Relaxed surfaces of MgCd2Te3 (Imm2)

Miller indices refer to the conventional cell with roughly a = 13.8 Å, b = 4.6 Å, c = 6.5 Å. A slab's termination, or an adsorbate's site, needn't be the most stable one. Unless it was free, the lattice is the bulk crystal's, which may come from another functional.

A (100) slab (4 Cd, 2 Mg and 6 Te atoms), relaxed in r2SCAN+rVV10:
12
Lattice="4.597 0 0 0 6.4745 0 0 0 25.85" pbc="T T F"
Te 2.298 4.803 6.983
Cd 0 6.097 7.812
Mg 2.298 3.342 9.328
Te 0 1.776 9.566
Te 2.298 4.924 11.667
Cd 0 0.099 11.869
Cd 2.298 3.336 13.981
Te 0 1.686 14.183
Te 2.298 5.013 16.284
Mg 0 0.105 16.522
Cd 2.298 2.86 18.038
Te 0 1.566 18.867

A (312) slab (10 Cd, 5 Mg and 15 Te atoms), relaxed in r2SCAN+rVV10 with the first 6 atoms held:
30
Lattice="7.9506 0 0 -0.0217 11.2449 0 0 0 23.6086" pbc="T T F"
Mg 3.99 0.029 11.796
Te 3.963 2.811 11.832
Cd 6.622 3.769 11.803
Te 6.607 6.593 11.776
Cd 1.324 7.518 11.808
Te 1.346 10.342 11.803
Te 3.884 2.916 6.994
Te 1.19 10.404 6.982
Te 6.477 6.653 7.053
Cd 3.606 0.284 7.779
Mg 6.259 4.029 7.756
Cd 0.931 7.777 7.801
Cd 2.717 3.717 9.417
Mg 5.333 7.503 9.419
Cd 0.044 11.22 9.412
Te 0.024 2.814 9.505
Te 2.71 6.556 9.543
Te 5.309 10.292 9.566
Te 5.309 10.321 14.037
Te 0.068 2.819 14.067
Te 2.668 6.548 14.105
Mg 2.698 3.757 14.174
Cd 5.356 7.485 14.192
Cd 0.043 11.224 14.203
Cd 3.589 0.305 15.814
Cd 6.248 4.054 15.807
Mg 0.962 7.782 15.853
Te 3.838 2.948 16.567
Te 6.529 6.685 16.607
Te 1.192 10.39 16.62

A (010) slab (10 Cd, 5 Mg and 15 Te atoms), relaxed in r2SCAN+rVV10:
30
Lattice="6.4745 0 0 0 13.7766 0 0 0 23.574" pbc="T T F"
Te 4.935 0 7.013
Te 4.89 4.615 6.961
Te 4.89 9.162 6.961
Mg 3.582 6.888 7.715
Cd 3.612 2.302 7.766
Cd 3.612 11.475 7.766
Mg 6.324 0 9.406
Cd 6.299 4.604 9.385
Cd 6.299 9.172 9.385
Te 1.456 2.282 9.509
Te 1.516 6.888 9.508
Te 1.456 11.495 9.509
Te 4.808 0 11.787
Cd 3.125 2.294 11.787
Te 4.747 4.625 11.787
Mg 3.099 6.888 11.787
Te 4.747 9.152 11.787
Cd 3.125 11.482 11.787
Te 1.456 2.282 14.065
Te 1.516 6.888 14.066
Te 1.456 11.495 14.065
Mg 6.324 0 14.167
Cd 6.299 4.604 14.189
Cd 6.299 9.172 14.189
Cd 3.612 2.302 15.808
Cd 3.612 11.475 15.808
Mg 3.582 6.888 15.859
Te 4.935 0 16.561
Te 4.89 4.615 16.613
Te 4.89 9.162 16.613

A (310) slab (20 Cd, 10 Mg and 30 Te atoms), relaxed in r2SCAN+rVV10:
60
Lattice="6.4745 0 0 0 19.4932 0 0 0 30.6318" pbc="T T F"
Cd 6.473 6.488 8.634
Cd 6.445 0.03 8.661
Te 4.624 4.609 8.721
Te 1.69 14.733 8.724
Te 1.878 1.849 8.757
Te 1.84 8.369 8.752
Te 4.804 11.233 8.775
Te 4.584 17.66 8.767
Mg 6.442 13.037 9.904
Cd 3.217 12.976 10.294
Mg 3.239 0.012 10.413
Cd 0.016 3.253 10.419
Cd 3.218 6.476 10.375
Mg 6.424 9.681 10.391
Cd 0.078 16.347 10.368
Te 1.533 11.38 12.032
Te 4.918 14.575 12.039
Te 4.876 1.579 12.052
Te 1.592 4.909 12.098
Te 4.898 8.041 12.063
Te 1.655 17.935 12.096
Cd 3.255 9.702 13.621
Mg 3.239 16.229 13.602
Cd 3.251 3.235 13.652
Mg 6.453 6.464 13.724
Cd 0.007 0.018 13.759
Cd 6.47 12.973 13.805
Te 4.918 4.812 15.337
Te 1.564 8.138 15.282
Te 1.681 14.651 15.295
Te 4.85 17.779 15.267
Te 1.613 1.684 15.365
Te 4.801 11.325 15.35
Cd 3.233 6.49 16.827
Mg 3.215 12.999 16.907
Cd 3.245 19.445 16.873
Mg 0.002 3.234 17.03
Cd 0.018 9.761 17.011
Cd 0.014 16.228 16.98
Te 4.892 1.527 18.536
Te 4.829 14.553 18.534
Te 1.681 4.888 18.592
Te 4.77 8.083 18.6
Te 1.661 11.422 18.568
Te 1.638 17.884 18.58
Mg 3.187 9.781 20.241
Cd 3.253 16.21 20.213
Mg 0.002 19.451 20.219
Cd 3.315 3.116 20.264
Cd 6.455 6.487 20.338
Cd 6.455 12.987 20.257
Mg 3.205 6.426 20.728
Te 1.347 1.803 21.865
Te 4.928 4.73 21.907
Te 1.567 8.23 21.857
Te 5.077 11.094 21.88
Te 1.387 14.854 21.911
Te 5.115 17.614 21.875
Cd 3.236 12.974 21.997
Cd 3.208 19.433 21.97
